Relaxed structures from a DFT study of Si substituting for Cu at the coincidence interface of Al-terminated θ-CuAl2(001) with O-terminated α-quartz SiO2(0001)

They can include metastable forms and reference structures, such as a clean host or a free molecule. Learned potentials proposed many of the starting structures, and made any amorphous part.

A slab (Al60Cu29O60Si26, net moment 1.7 μB), relaxed in r2SCAN with the first 33 atoms held:
175
Lattice="6.0007 6.0007 0 -12.0015 6.0007 0 0 0 34.44" pbc="T T F"
Si 0.973 8.276 14.96
Si -8.948 5.575 15.169
Si -3.844 6.82 15.224
Si -0.735 3.488 15.343
Si -7.188 10.127 15.366
O -0.461 8.734 15.455
O -10.153 6.341 15.935
O -2.442 6.659 16.078
O 3.544 3.689 16.25
O -8.274 4.513 16.232
O -5.091 6.608 16.162
O 2.003 7.923 16.155
O 0.512 3.317 16.334
O -2.027 3.926 16.295
Al -1.923 8.589 16.326
O -5.868 10.186 16.315
Al -11.251 5.637 17.222
Cu -9.641 8.009 17.177
Al -3.192 2.905 17.411
Al -2.028 5.475 17.397
Cu 2.129 6.307 17.576
Al 0.736 4.32 17.81
Al -5.433 6.169 17.845
Al 3.356 4.197 17.956
Al -7.807 4.883 18.028
Cu -5.854 8.768 18.124
Cu 0.384 1.928 18.578
Cu -5.693 3.621 18.627
Al 4.371 6.695 18.581
Al -0.073 6.829 18.58
Al -7.758 7.617 18.769
Cu -3.624 4.786 19.001
Al -4.044 9.908 18.999
O -8.609 7.803 6.537
O -3.499 9.714 6.5
O -0.25 0.677 6.573
O -3.273 3.975 6.567
O 1.536 5.71 6.668
O -10.897 6.509 7.411
O -6.265 7.832 7.607
O -2.17 4.129 7.736
O 2.667 5.837 7.811
Si -4.073 9.254 7.904
Si -7.907 7.769 7.986
Si -3.748 4.033 8.112
O -5.751 9.105 8.077
Si -0.336 0.578 8.184
Si 1.14 5.428 8.211
O -3.459 7.805 8.329
O -4.453 5.331 8.739
O -4.335 2.75 8.849
O 0.857 3.971 8.789
O -8.238 6.421 8.812
O 5.197 5.308 8.993
O -8.239 8.999 8.993
O -0.681 1.851 9.092
O 0.29 6.521 9.052
O -3.818 10.294 9.146
Si -3.895 6.705 9.4
Si -0.028 3.116 9.833
Si -7.515 10.152 9.839
Si -8.951 5.438 9.857
Si 0.898 7.782 9.877
O -2.595 6.331 10.292
O -1.212 4.04 10.399
O -5.057 7.264 10.377
O -0.261 8.589 10.65
O 3.323 4.894 10.693
O -7.792 4.751 10.75
O -9.931 6.254 10.874
O 1.947 7.18 10.945
O -6.458 9.519 10.897
O 0.882 2.594 11.068
Si -1.937 5.208 11.223
Si -5.686 8.237 11.477
Si -6.906 3.726 11.588
Si 2.693 5.962 11.699
Si -10.465 7.374 11.901
O -3.102 4.442 12.048
O -0.879 5.971 12.178
O -5.736 4.554 12.346
O -6.723 7.332 12.341
O -4.51 8.784 12.452
O 1.609 5.114 12.578
O 3.806 6.691 12.606
O -1.876 9.015 12.703
O -9.252 7.949 12.828
O 0.416 0.742 12.903
Si -4.31 4.619 13.086
Si 0.268 5.689 13.272
Si -3.316 9.238 13.384
Si -7.78 7.763 13.474
Si -1.004 0.797 13.672
O -4.024 6.044 13.836
O -9.486 4.76 13.883
O 0.761 7.034 13.976
O -7.145 9.105 14.12
O -4.251 3.467 14.194
O -0.403 4.703 14.354
O -1.113 2.177 14.514
O -7.862 6.651 14.662
O 4.768 5.631 14.765
O -3.392 8.396 14.839
Cu -1.887 8.476 18.865
Cu -9.748 6.339 19.18
Cu -1.039 4.29 19.528
Cu -4.088 7.399 19.542
Cu 2.043 7.71 19.584
Cu -7.025 10.363 19.692
Al -2.11 6.321 20.663
Al 0.925 5.434 20.782
Al -6.03 8.338 20.848
Al -0.176 2.324 20.911
Al 2.859 3.509 20.905
Al -5.121 5.413 20.859
Al -0.111 8.395 20.879
Al -3.095 3.519 21.045
Al 3.912 6.325 21.074
Al -7.957 6.366 21.053
Al -2.889 9.228 21.109
Al -4.902 11.172 21.137
Cu -10.078 7.382 21.879
Cu 1.916 7.405 22.031
Cu -6.997 4.37 22.093
Cu -1.026 4.395 22.069
Cu -4.05 7.326 22.087
Cu -7.025 10.335 22.114
Al -0.095 0.425 23.242
Al 1.008 3.389 23.206
Al -0.088 6.401 23.232
Al -8.039 8.309 23.205
Al -1.987 2.339 23.276
Al -4.986 3.451 23.266
Al -9.074 5.294 23.291
Al -3.053 5.344 23.258
Al 2.873 5.283 23.29
Al -6.088 6.419 23.288
Al -4.997 9.381 23.301
Al -1.965 8.286 23.364
Cu -10.036 7.336 24.404
Cu 1.964 7.366 24.424
Cu -7.023 4.364 24.519
Cu -4.07 7.375 24.495
Cu -7.051 10.345 24.495
Cu -1.03 4.373 24.563
Al -0.046 2.245 25.59
Al -3.146 3.397 25.612
Al 2.899 3.371 25.629
Al 1.071 5.335 25.607
Al -7.991 6.417 25.642
Al 4.008 6.411 25.625
Al -2.027 6.472 25.64
Al -0.075 8.302 25.646
Al -4.997 11.307 25.635
Al -4.998 5.326 25.675
Al -6.114 8.326 25.687
Al -3.098 9.428 25.683
Cu -10.03 7.338 26.893
Cu 1.979 7.356 26.894
Cu -7.062 10.385 26.947
Cu -7.027 4.351 26.972
Si -1.038 4.37 27.004
Cu -4.068 7.39 26.956
Al -0.065 0.424 27.894
Al -1.986 2.172 27.906
Al 1.108 3.331 27.938
Al -4.936 3.407 27.893
Al -9.111 5.289 27.903
Al -3.232 5.339 27.931
Al 2.828 5.261 27.86
Al -6.171 6.475 27.902
Al -7.997 8.311 27.915
Al -1.96 8.261 27.896
Al -4.974 9.484 27.914
Al -0.029 6.527 27.95

A slab (Al60Cu29O60Si26, net moment 1.7 μB), relaxed in r2SCAN with the first 33 atoms held:
175
Lattice="6.0007 6.0007 0 -12.0015 6.0007 0 0 0 34.44" pbc="T T F"
Si 0.973 8.276 14.96
Si -8.948 5.575 15.169
Si -3.844 6.82 15.224
Si -0.735 3.488 15.343
Si -7.188 10.127 15.366
O -0.461 8.734 15.455
O -10.153 6.341 15.935
O -2.442 6.659 16.078
O 3.544 3.689 16.25
O -8.274 4.513 16.232
O -5.091 6.608 16.162
O 2.003 7.923 16.155
O 0.512 3.317 16.334
O -2.027 3.926 16.295
Al -1.923 8.589 16.326
O -5.868 10.186 16.315
Al -11.251 5.637 17.222
Cu -9.641 8.009 17.177
Al -3.192 2.905 17.411
Al -2.028 5.475 17.397
Cu 2.129 6.307 17.576
Al 0.736 4.32 17.81
Al -5.433 6.169 17.845
Al 3.356 4.197 17.956
Al -7.807 4.883 18.028
Cu -5.854 8.768 18.124
Cu 0.384 1.928 18.578
Cu -5.693 3.621 18.627
Al 4.371 6.695 18.581
Al -0.073 6.829 18.58
Al -7.758 7.617 18.769
Cu -3.624 4.786 19.001
Al -4.044 9.908 18.999
O -8.611 7.801 6.535
O -3.506 9.715 6.499
O -0.247 0.683 6.576
O -3.264 3.971 6.569
O 1.54 5.705 6.673
O -10.895 6.515 7.416
O -6.268 7.832 7.604
O -2.166 4.125 7.743
O 2.667 5.834 7.818
Si -4.076 9.254 7.904
Si -7.91 7.769 7.984
Si -3.747 4.031 8.112
O -5.753 9.101 8.08
Si -0.335 0.579 8.186
Si 1.139 5.425 8.214
O -3.459 7.806 8.329
O -4.451 5.331 8.735
O -4.34 2.749 8.845
O 0.855 3.967 8.791
O -8.238 6.421 8.812
O 5.198 5.305 8.989
O -8.241 9 8.992
O -0.684 1.848 9.098
O 0.289 6.518 9.053
O -3.821 10.296 9.144
Si -3.895 6.704 9.399
Si -0.029 3.114 9.836
Si -7.515 10.152 9.837
Si -8.952 5.438 9.856
Si 0.896 7.781 9.876
O -2.595 6.33 10.29
O -1.212 4.038 10.403
O -5.057 7.263 10.376
O -7.794 4.749 10.749
O 3.325 4.896 10.691
O -0.261 8.587 10.651
O -9.931 6.253 10.875
O 1.949 7.182 10.942
O -6.459 9.518 10.895
O 0.882 2.592 11.071
Si -1.937 5.208 11.224
Si -5.686 8.236 11.475
Si -6.907 3.725 11.588
Si 2.694 5.964 11.697
Si -10.465 7.373 11.903
O -3.103 4.443 12.048
O -0.881 5.972 12.179
O -5.737 4.554 12.346
O -6.722 7.332 12.34
O -4.51 8.784 12.451
O 1.609 5.116 12.575
O 3.807 6.693 12.605
O -1.877 9.015 12.703
O -9.251 7.948 12.829
O 0.416 0.741 12.905
Si -4.311 4.619 13.086
Si 0.268 5.689 13.272
Si -3.317 9.239 13.383
Si -7.779 7.762 13.475
Si -1.004 0.797 13.672
O -4.025 6.045 13.836
O -9.487 4.76 13.883
O 0.761 7.034 13.976
O -7.144 9.104 14.12
O -4.252 3.468 14.194
O -0.402 4.702 14.353
O -1.113 2.177 14.514
O -7.861 6.65 14.662
O 4.766 5.63 14.765
O -3.393 8.397 14.838
Cu -1.89 8.475 18.872
Cu -9.746 6.334 19.16
Cu -1.031 4.269 19.515
Cu -4.097 7.405 19.546
Cu 2.041 7.698 19.582
Cu -7.029 10.36 19.704
Al -2.108 6.331 20.635
Al 0.957 5.425 20.757
Al -0.137 2.308 20.917
Al -5.112 5.409 20.869
Al -6.032 8.341 20.86
Al -0.114 8.394 20.88
Al -3.102 3.509 21.028
Al 2.87 3.491 20.96
Al 3.931 6.319 21.079
Al -7.987 6.382 21.075
Al -2.891 9.248 21.113
Al -4.894 11.204 21.15
Cu -1.014 4.395 22
Cu -10.071 7.384 21.996
Cu 1.932 7.399 22.031
Cu -7 4.383 22.084
Cu -4.051 7.339 22.09
Cu -7.01 10.328 22.128
Al -1.991 2.325 23.24
Al 1.01 3.39 23.237
Al -3.056 5.349 23.217
Al -0.078 6.407 23.183
Al -0.073 0.427 23.303
Al -4.985 3.437 23.259
Al -9.079 5.32 23.337
Al 2.875 5.285 23.299
Al -6.083 6.42 23.293
Al -8.045 8.301 23.282
Al -4.977 9.383 23.31
Al -1.951 8.282 23.355
Cu -1.047 4.391 24.405
Cu 1.962 7.359 24.436
Cu -7.005 4.347 24.505
Cu -4.043 7.356 24.499
Cu -7.043 10.344 24.499
Cu -10.057 7.357 24.61
Al -0.169 2.359 25.61
Al -3.09 3.42 25.594
Al 0.994 5.313 25.608
Al -1.987 6.415 25.631
Al 3.996 6.407 25.631
Al -0.064 8.291 25.646
Al 2.92 3.443 25.67
Al -4.974 5.304 25.67
Al -7.926 6.378 25.662
Al -6.093 8.315 25.683
Al -3.074 9.404 25.679
Al -5.019 11.246 25.679
Cu -1.059 4.387 26.862
Cu 1.981 7.342 26.9
Cu -7 4.333 26.956
Cu -4.048 7.361 26.962
Cu -7.047 10.374 26.96
Si -10.062 7.347 27.076
Al -0.327 0.474 27.91
Al -2.049 2.415 27.923
Al -4.912 3.404 27.889
Al 0.919 3.539 27.941
Al -3.112 5.272 27.879
Al 2.843 5.259 27.881
Al -6.117 6.418 27.919
Al -0.074 6.415 27.896
Al -1.923 8.228 27.888
Al -4.969 9.438 27.931
Al -9.04 5.148 27.957
Al -7.858 8.332 27.969
